Relaxed crystal structures

CaFeSbO5 (C2/c), relaxed in r2SCAN+U:
{"group": "C2/c", "cell": {"a": 6.744, "b": 9.213, "c": 7.348, "beta": 113.82}, "sites": [["Ca", "4e", 0, 0.3315, 0.25], ["Fe", "4e", 0, 0.6838, 0.25], ["Sb", "4a", 0, 0, 0], ["O", "4e", 0, 0.078, 0.25], ["O", "8f", 0.106, 0.1984, 0.6019], ["O", "8f", 0.1929, 0.4495, 0.9229]]}

FeVO4 (P-1), relaxed in r2SCAN+U:
{"group": "P-1", "cell": {"a": 4.516, "b": 5.518, "c": 4.819, "alpha": 88.82, "beta": 90.86, "gamma": 87.3}, "sites": [["Fe", "2i", 0.4954, 0.6776, 0.2384], ["V", "2i", 0.0295, 0.1792, 0.2533], ["O", "2i", 0.2251, 0.1162, 0.945], ["O", "2i", 0.7841, 0.1111, 0.5718], ["O", "2i", 0.2578, 0.3773, 0.4077], ["O", "2i", 0.7398, 0.3734, 0.1026]]}

Fe2MoO6 (Pbcn), relaxed in r2SCAN+U:
{"group": "Pbcn", "cell": {"a": 4.564, "b": 16.713, "c": 4.965}, "sites": [["Fe", "4c", 0, 0.0559, 0.25], ["Fe", "4c", 0, 0.725, 0.25], ["Mo", "4c", 0, 0.3862, 0.25], ["O", "8d", 0.2733, 0.1262, 0.4314], ["O", "8d", 0.2626, 0.459, 0.4042], ["O", "8d", 0.2754, 0.7976, 0.4178]]}
